Relaxed surfaces of La6Se6S20Hf10K (C2/m)

Miller indices refer to the conventional cell with roughly a = 6.2 Å, b = 18.0 Å, c = 19.4 Å, beta = 90.2°. A slab's termination, or an adsorbate's site, needn't be the most stable one. Unless it was free, the lattice is the bulk crystal's, which may come from another functional.

A (201) slab (40 Hf, 4 K, 24 La, 80 S and 24 Se atoms), relaxed in r2SCAN with the first 65 atoms held:
172
Lattice="17.9562 0 0 -8.9781 19.6772 0 0 0 27.533" pbc="T T F"
La -6.003 19.046 11.537
La 6.003 19.046 11.537
S -3.591 13.605 11.89
S 0 13.629 11.85
S 3.591 13.605 11.89
S 7.175 13.6 11.852
S 10.781 13.6 11.852
S 5.358 5.606 11.999
S 8.978 5.61 12.011
S 12.598 5.606 11.999
S -1.774 5.555 12.051
S 1.774 5.555 12.051
Hf -1.808 15.236 12.633
Hf 1.808 15.236 12.633
Hf 8.978 15.192 12.626
Hf -5.387 15.185 12.683
Hf 5.387 15.185 12.683
Hf 7.17 7.241 12.827
Hf 10.786 7.241 12.827
Hf 0 7.284 12.834
Hf 3.591 7.292 12.777
Hf 14.365 7.292 12.777
S -7.204 16.922 13.409
S 0 16.866 13.449
S 7.204 16.922 13.409
S -3.62 16.871 13.461
S 3.62 16.871 13.461
S 8.978 8.848 13.61
S -1.803 8.876 13.608
S 1.803 8.876 13.608
S 5.387 8.871 13.57
S 12.569 8.871 13.57
La 2.975 3.431 13.923
La 14.981 3.431 13.923
Se 0 2.76 14.12
Se 5.975 2.824 14.056
Se 11.981 2.824 14.056
La 8.978 3.587 14.096
K 0 11.472 14.256
Se 8.978 0.506 14.391
La 8.978 19.356 14.415
Se 3.003 0.442 14.456
Se 14.953 0.442 14.456
La -2.975 19.512 14.588
La 2.975 19.512 14.588
S -5.387 14.072 14.942
S -1.803 14.067 14.903
S 1.803 14.067 14.903
S 5.387 14.072 14.942
S 8.978 14.095 14.902
S 7.204 6.021 15.103
S 10.752 6.021 15.103
S 0 6.077 15.063
S 3.62 6.072 15.051
S 14.336 6.072 15.051
Hf -3.591 15.651 15.735
Hf 0 15.659 15.678
Hf 3.591 15.651 15.735
Hf 7.17 15.702 15.684
Hf 10.786 15.702 15.684
Hf 5.387 7.759 15.828
Hf 12.569 7.759 15.828
Hf -1.808 7.707 15.879
Hf 1.808 7.707 15.879
Hf 8.978 7.751 15.885
Se 5.946 1.985 8.023
Se 12.01 1.985 8.023
Se 0 2.067 8.006
La 2.988 2.575 8.204
La 14.968 2.575 8.204
La 8.978 2.736 8.314
S -5.349 13.726 8.327
S 5.349 13.726 8.327
Se 0 19.324 8.341
S -1.759 13.654 8.414
S 1.759 13.654 8.414
Se -6.005 19.246 8.395
Se 6.005 19.246 8.395
S 3.607 5.409 8.549
S 14.349 5.409 8.549
S 8.978 13.333 8.619
La -2.998 18.807 8.746
La 2.998 18.807 8.746
La 8.978 18.924 8.65
S 0 5.326 8.761
S 7.206 5.126 8.885
S 10.75 5.126 8.885
K 0 11.155 9.247
Hf 7.166 14.623 9.654
Hf 10.79 14.623 9.654
Hf -3.578 14.686 9.711
Hf 3.578 14.686 9.711
Hf 0 14.781 9.707
Hf -1.81 6.632 9.892
Hf 1.81 6.632 9.892
Hf 5.379 6.683 9.853
Hf 8.978 6.653 9.91
Hf 12.577 6.683 9.853
S 8.978 16.373 10.178
S -1.802 16.512 10.288
S 1.802 16.512 10.288
S -3.581 8.35 10.382
S 0 8.323 10.42
S 3.581 8.35 10.382
S 7.173 8.343 10.369
S 10.784 8.343 10.369
S -5.363 16.416 10.356
S 5.363 16.416 10.356
La 6.061 3.024 10.939
La 11.895 3.024 10.939
La 0 3.289 11.032
Se 3.02 2.424 11.065
Se 14.936 2.424 11.065
K 8.978 10.957 11.096
Se 8.978 2.286 11.179
Se 0 0.138 11.394
La 0 18.84 11.41
Se 5.974 0.026 11.481
Se 11.982 0.026 11.481
S 8.978 17.416 16.419
S -1.765 17.455 16.419
S 1.765 17.455 16.419
S -5.322 17.413 16.471
S 5.322 17.413 16.471
S 0 9.35 16.744
S 7.154 9.415 16.682
S 10.802 9.415 16.682
S -3.59 9.322 16.778
S 3.59 9.322 16.778
La 5.96 3.868 16.853
La 11.996 3.868 16.853
Se 2.986 3.284 17.022
Se 14.971 3.284 17.022
La 0 4.052 17.035
Se 8.978 3.22 17.105
Se 0 1.048 17.327
La 8.978 0.227 17.388
Se 5.934 0.925 17.431
Se 12.022 0.925 17.431
La 2.902 0.376 17.517
La 15.055 0.376 17.517
K 8.978 12.072 17.543
S -3.552 14.698 18.071
S 3.552 14.698 18.071
S -1.738 6.461 18.182
S 1.738 6.461 18.182
S 5.432 6.495 18.155
S 12.524 6.495 18.155
S 0 14.804 18.155
S 7.216 14.783 18.175
S 10.74 14.783 18.175
S 8.978 6.658 18.277
Hf 8.978 16.584 18.632
Hf -5.335 16.394 18.685
Hf 5.335 16.394 18.685
Hf -1.822 16.486 18.657
Hf 1.822 16.486 18.657
Hf -3.579 8.16 18.915
Hf 0 8.248 18.917
Hf 3.579 8.16 18.915
Hf 7.208 8.352 18.87
Hf 10.748 8.352 18.87
S -7.101 17.996 19.518
S 7.101 17.996 19.518
S 0 17.973 19.57
S 8.978 9.69 19.894
S -3.597 17.5 19.999
S 3.597 17.5 19.999
S 5.371 9.122 20.249
S 12.585 9.122 20.249
S -1.813 9.191 20.208
S 1.813 9.191 20.208
